Relaxed structures from a DFT study of these cases:
- Zr on Co's site in CoSi (P213)
- Zr on Si's site in CoSi (P213)

They can include metastable forms and reference structures, such as a clean host or a free molecule. Learned potentials proposed many of the starting structures, and made any amorphous part.

A periodic cell (Co107Si108Zr, net moment 1 μB), relaxed in r2SCAN:
216
Lattice="13.1487 0 0 0 13.1487 0 0 0 13.1487" pbc="T T T"
Co 5.081 0.641 0.615
Co 9.357 0.644 0.621
Co 5.037 5.037 0.641
Co 9.404 5.024 0.636
Co 0.615 5.081 0.641
Co 0.621 9.357 0.644
Co 5.033 9.394 0.636
Co 9.396 9.395 0.636
Zr 0.677 0.677 0.677
Si 5.914 2.898 0.682
Si 10.256 2.885 0.668
Si 1.63 3.13 0.687
Si 1.514 7.26 0.686
Si 5.9 7.26 0.684
Si 10.27 7.254 0.681
Si 1.537 11.42 0.692
Si 5.9 11.629 0.681
Si 10.236 11.626 0.674
Si 7.26 0.686 1.514
Si 11.42 0.692 1.537
Si 2.904 5.114 1.54
Si 7.267 5.074 1.507
Si 11.63 5.077 1.502
Si 2.899 9.422 1.514
Si 7.259 9.443 1.506
Si 11.625 9.437 1.505
Si 3.13 0.687 1.63
Co 8.126 2.837 1.554
Co 12.556 2.775 1.572
Co 3.79 2.886 1.555
Co 3.756 7.223 1.555
Co 8.129 7.213 1.553
Co 12.502 7.214 1.558
Co 3.773 11.569 1.568
Co 8.111 11.586 1.554
Co 12.498 11.61 1.555
Co 10.333 3.74 2.816
Co 5.949 3.758 2.843
Co 1.554 8.126 2.837
Co 5.939 8.124 2.834
Co 10.313 8.122 2.831
Co 5.936 12.512 2.835
Co 1.572 12.556 2.775
Si 5.114 1.54 2.904
Si 9.422 1.514 2.899
Co 1.555 3.79 2.886
Si 0.682 5.914 2.898
Si 5.081 5.9 2.887
Si 9.45 5.888 2.876
Si 0.668 10.256 2.885
Si 5.08 10.263 2.881
Si 9.44 10.26 2.877
Co 10.266 12.481 2.864
Si 0.687 1.63 3.13
Si 3.715 3.715 3.715
Si 8.086 3.705 3.702
Si 12.443 3.735 3.72
Co 7.22 5.937 3.748
Co 11.589 5.944 3.746
Si 3.702 8.086 3.705
Si 8.081 8.078 3.699
Si 12.456 8.084 3.701
Co 2.816 10.333 3.74
Co 7.21 10.311 3.748
Co 11.596 10.324 3.733
Si 3.72 12.443 3.735
Si 8.066 12.454 3.709
Si 12.461 12.491 3.676
Co 2.886 1.555 3.79
Co 7.223 1.555 3.756
Co 11.569 1.568 3.773
Co 2.843 5.949 3.758
Co 5.037 0.641 5.037
Co 9.394 0.636 5.033
Co 0.641 5.037 5.037
Co 5.031 5.031 5.031
Co 9.406 5.023 5.021
Co 0.636 9.404 5.024
Co 5.021 9.406 5.023
Co 9.404 9.402 5.022
Co 0.641 0.615 5.081
Si 1.54 2.904 5.114
Si 5.9 2.887 5.081
Si 10.263 2.881 5.08
Si 1.507 7.267 5.074
Si 5.893 7.263 5.071
Si 10.268 7.261 5.069
Si 1.502 11.63 5.077
Si 5.893 11.638 5.077
Si 10.265 11.634 5.074
Si 2.898 0.682 5.914
Si 7.26 0.684 5.9
Si 11.629 0.681 5.9
Co 3.758 2.843 5.949
Co 8.124 2.834 5.939
Co 12.512 2.835 5.936
Si 2.887 5.081 5.9
Si 7.263 5.071 5.893
Si 11.638 5.077 5.893
Co 3.748 7.22 5.937
Co 8.126 7.214 5.934
Co 12.506 7.217 5.933
Si 7.259 9.447 5.89
Si 2.876 9.45 5.888
Si 11.637 9.45 5.882
Co 3.746 11.589 5.944
Co 8.12 11.592 5.939
Co 12.505 11.594 5.925
Co 5.937 3.748 7.22
Co 10.311 3.748 7.21
Co 1.555 3.756 7.223
Co 1.553 8.129 7.213
Co 5.934 8.126 7.214
Co 10.313 8.126 7.209
Co 1.558 12.502 7.214
Co 5.933 12.506 7.217
Co 10.306 12.503 7.209
Si 0.686 1.514 7.26
Si 5.074 1.507 7.267
Si 9.443 1.506 7.259
Si 0.684 5.9 7.26
Si 5.071 5.893 7.263
Si 9.447 5.89 7.259
Si 0.681 10.27 7.254
Si 5.069 10.268 7.261
Si 9.443 10.264 7.254
Co 2.837 1.554 8.126
Co 7.213 1.553 8.129
Co 11.586 1.554 8.111
Si 3.705 3.702 8.086
Si 8.078 3.699 8.081
Si 12.454 3.709 8.066
Co 2.834 5.939 8.124
Co 7.214 5.934 8.126
Co 11.592 5.939 8.12
Si 3.699 8.081 8.078
Si 8.077 8.077 8.077
Si 12.459 8.079 8.072
Co 2.831 10.313 8.122
Co 7.209 10.313 8.126
Co 11.588 10.308 8.114
Si 3.701 12.456 8.084
Si 8.072 12.459 8.079
Si 12.451 12.452 8.062
Co 0.644 0.621 9.357
Co 5.024 0.636 9.404
Co 9.395 0.636 9.396
Si 1.514 2.899 9.422
Si 10.26 2.877 9.44
Co 0.636 5.033 9.394
Co 5.023 5.021 9.406
Co 9.402 5.022 9.404
Si 1.506 7.259 9.443
Si 5.89 7.259 9.447
Si 10.264 7.254 9.443
Co 0.636 9.396 9.395
Co 5.022 9.404 9.402
Co 9.397 9.397 9.397
Si 1.505 11.625 9.437
Si 10.253 11.629 9.43
Si 5.888 2.876 9.45
Si 5.882 11.637 9.45
Si 11.626 0.674 10.236
Si 2.885 0.668 10.256
Si 7.254 0.681 10.27
Co 3.74 2.816 10.333
Co 8.122 2.831 10.313
Co 12.481 2.864 10.266
Si 2.881 5.08 10.263
Si 7.261 5.069 10.268
Si 11.634 5.074 10.265
Co 3.748 7.21 10.311
Co 8.126 7.209 10.313
Co 12.503 7.209 10.306
Si 2.877 9.44 10.26
Si 7.254 9.443 10.264
Si 11.629 9.43 10.253
Co 3.733 11.596 10.324
Co 8.114 11.588 10.308
Co 12.499 11.565 10.277
Si 0.692 1.537 11.42
Si 5.077 1.502 11.63
Si 9.437 1.505 11.625
Co 5.944 3.746 11.589
Co 10.324 3.733 11.596
Co 1.568 3.773 11.569
Si 0.681 5.9 11.629
Si 5.077 5.893 11.638
Si 9.45 5.882 11.637
Co 1.554 8.111 11.586
Co 5.939 8.12 11.592
Co 10.308 8.114 11.588
Si 0.674 10.236 11.626
Si 5.074 10.265 11.634
Si 9.43 10.253 11.629
Co 1.555 12.498 11.61
Co 5.925 12.505 11.594
Co 10.277 12.499 11.565
Si 3.735 3.72 12.443
Si 12.377 12.377 12.377
Co 7.214 1.558 12.502
Co 11.61 1.555 12.498
Si 8.084 3.701 12.456
Si 12.491 3.676 12.461
Co 2.835 5.936 12.512
Co 7.217 5.933 12.506
Co 11.594 5.925 12.505
Si 3.709 8.066 12.454
Si 8.079 8.072 12.459
Si 12.452 8.062 12.451
Co 2.864 10.266 12.481
Co 7.209 10.306 12.503
Co 11.565 10.277 12.499
Si 3.676 12.461 12.491
Si 8.062 12.451 12.452
Co 2.775 1.572 12.556

A periodic cell (Co108Si107Zr), relaxed in r2SCAN:
216
Lattice="13.1487 0 0 0 13.1487 0 0 0 13.1487" pbc="T T T"
Co 0.62 0.62 0.62
Co 5.028 0.622 0.617
Co 9.4 0.632 0.63
Si 1.472 2.856 0.643
Co 0.617 5.028 0.622
Co 9.41 5.026 0.636
Co 0.63 9.4 0.632
Co 5.025 9.404 0.64
Co 9.403 9.405 0.639
Si 5.902 2.875 0.67
Si 10.271 2.876 0.674
Co 5.016 5.017 0.665
Si 1.499 7.26 0.685
Si 5.888 7.259 0.693
Si 10.273 7.262 0.685
Si 1.493 11.626 0.672
Si 5.89 11.636 0.683
Si 10.266 11.638 0.681
Co 3.716 2.757 1.421
Si 2.856 0.643 1.472
Si 7.26 0.685 1.499
Si 11.626 0.672 1.493
Co 8.147 2.819 1.543
Co 12.473 2.809 1.521
Si 2.833 5.065 1.476
Si 7.282 5.08 1.5
Si 11.64 5.067 1.503
Si 2.875 9.452 1.501
Si 7.262 9.455 1.505
Si 11.638 9.45 1.504
Co 3.742 11.584 1.543
Co 12.497 11.588 1.544
Co 3.737 7.22 1.557
Co 8.134 7.22 1.557
Co 12.5 7.218 1.55
Co 8.126 11.595 1.553
Si 5.065 1.476 2.833
Co 1.421 3.716 2.757
Co 6.036 3.739 2.816
Co 10.321 3.746 2.828
Co 1.543 8.147 2.819
Co 5.945 8.14 2.836
Co 10.32 8.132 2.831
Co 1.521 12.473 2.809
Co 5.935 12.507 2.828
Co 10.312 12.507 2.828
Si 0.643 1.472 2.856
Si 9.452 1.501 2.875
Si 0.67 5.902 2.875
Si 5.119 5.933 2.891
Si 9.462 5.894 2.879
Si 0.674 10.271 2.876
Si 5.071 10.28 2.875
Si 9.449 10.275 2.878
Co 2.757 1.421 3.716
Co 11.584 1.543 3.742
Co 7.22 1.557 3.737
Zr 3.714 3.714 3.714
Si 8.122 3.695 3.705
Si 12.447 3.693 3.694
Co 11.599 5.94 3.749
Co 2.816 6.036 3.739
Si 3.705 8.122 3.695
Si 8.094 8.094 3.701
Si 12.463 8.086 3.698
Co 2.828 10.321 3.746
Co 7.213 10.325 3.748
Co 11.589 10.316 3.746
Si 3.694 12.447 3.693
Si 8.079 12.469 3.696
Si 12.451 12.454 3.693
Co 7.247 5.954 3.761
Co 0.622 0.617 5.028
Co 9.404 0.64 5.025
Co 5.017 0.665 5.016
Co 0.665 5.016 5.017
Co 9.423 5.026 5.031
Co 0.636 9.41 5.026
Co 5.031 9.423 5.026
Co 9.41 9.412 5.025
Si 1.476 2.833 5.065
Si 5.933 2.891 5.119
Si 10.28 2.875 5.071
Co 5.139 5.139 5.139
Si 1.5 7.282 5.08
Si 5.927 7.311 5.086
Si 10.283 7.268 5.072
Si 1.503 11.64 5.067
Si 10.27 11.645 5.069
Si 5.888 11.66 5.067
Si 2.875 0.67 5.902
Si 7.259 0.693 5.888
Si 11.636 0.683 5.89
Co 8.14 2.836 5.945
Co 12.507 2.828 5.935
Si 2.891 5.119 5.933
Si 7.311 5.086 5.927
Si 11.66 5.067 5.888
Co 8.152 7.236 5.948
Co 12.517 7.213 5.939
Si 2.879 9.462 5.894
Si 7.268 9.466 5.897
Si 11.644 9.454 5.891
Co 3.749 11.599 5.94
Co 8.128 11.606 5.936
Co 12.506 11.595 5.938
Co 3.739 2.816 6.036
Co 3.761 7.247 5.954
Co 1.557 3.737 7.22
Co 10.325 3.748 7.213
Co 5.954 3.761 7.247
Co 1.557 8.134 7.22
Co 10.327 8.134 7.218
Co 5.948 8.152 7.236
Co 1.55 12.5 7.218
Co 5.939 12.517 7.213
Co 10.317 12.51 7.215
Si 0.685 1.499 7.26
Si 5.08 1.5 7.282
Si 9.455 1.505 7.262
Si 0.693 5.888 7.259
Si 5.086 5.927 7.311
Si 9.466 5.897 7.268
Si 0.685 10.273 7.262
Si 5.072 10.283 7.268
Si 9.453 10.277 7.262
Co 2.819 1.543 8.147
Co 7.22 1.557 8.134
Co 11.595 1.553 8.126
Si 3.695 3.705 8.122
Si 8.094 3.701 8.094
Si 12.469 3.696 8.079
Co 2.836 5.945 8.14
Co 11.606 5.936 8.128
Si 3.701 8.094 8.094
Si 8.09 8.09 8.09
Si 12.467 8.081 8.082
Co 2.831 10.32 8.132
Co 7.218 10.327 8.134
Co 11.596 10.318 8.129
Si 3.698 12.463 8.086
Si 8.082 12.467 8.081
Si 12.46 12.461 8.078
Co 7.236 5.948 8.152
Co 0.632 0.63 9.4
Co 5.026 0.636 9.41
Co 9.405 0.639 9.403
Si 10.275 2.878 9.449
Co 0.64 5.025 9.404
Co 5.026 5.031 9.423
Co 9.412 5.025 9.41
Co 0.639 9.403 9.405
Co 5.025 9.41 9.412
Co 9.408 9.408 9.408
Si 10.271 11.642 9.45
Si 1.501 2.875 9.452
Si 5.894 2.879 9.462
Si 1.505 7.262 9.455
Si 5.897 7.268 9.466
Si 10.277 7.262 9.453
Si 1.504 11.638 9.45
Si 5.891 11.644 9.454
Si 2.876 0.674 10.271
Si 7.262 0.685 10.273
Si 11.638 0.681 10.266
Co 3.746 2.828 10.321
Co 8.132 2.831 10.32
Co 12.507 2.828 10.312
Si 2.875 5.071 10.28
Si 7.268 5.072 10.283
Si 11.645 5.069 10.27
Co 3.748 7.213 10.325
Co 8.134 7.218 10.327
Co 12.51 7.215 10.317
Si 2.878 9.449 10.275
Si 11.642 9.45 10.271
Si 7.262 9.453 10.277
Co 3.746 11.589 10.316
Co 8.129 11.596 10.318
Co 12.507 11.592 10.314
Si 0.672 1.493 11.626
Si 5.067 1.503 11.64
Si 9.45 1.504 11.638
Co 1.543 3.742 11.584
Co 5.94 3.749 11.599
Co 10.316 3.746 11.589
Si 0.683 5.89 11.636
Si 9.454 5.891 11.644
Co 1.553 8.126 11.595
Co 5.936 8.128 11.606
Co 10.318 8.129 11.596
Si 0.681 10.266 11.638
Si 5.069 10.27 11.645
Si 9.45 10.271 11.642
Co 1.544 12.497 11.588
Co 5.938 12.506 11.595
Co 10.314 12.507 11.592
Si 5.067 5.888 11.66
Si 3.693 3.694 12.447
Co 2.809 1.521 12.473
Co 11.588 1.544 12.497
Co 7.218 1.55 12.5
Si 8.086 3.698 12.463
Si 12.454 3.693 12.451
Co 2.828 5.935 12.507
Co 7.213 5.939 12.517
Co 11.595 5.938 12.506
Si 3.696 8.079 12.469
Si 8.081 8.082 12.467
Si 12.461 8.078 12.46
Co 2.828 10.312 12.507
Co 7.215 10.317 12.51
Co 11.592 10.314 12.507
Si 3.693 12.451 12.454
Si 8.078 12.46 12.461
Si 12.453 12.453 12.453
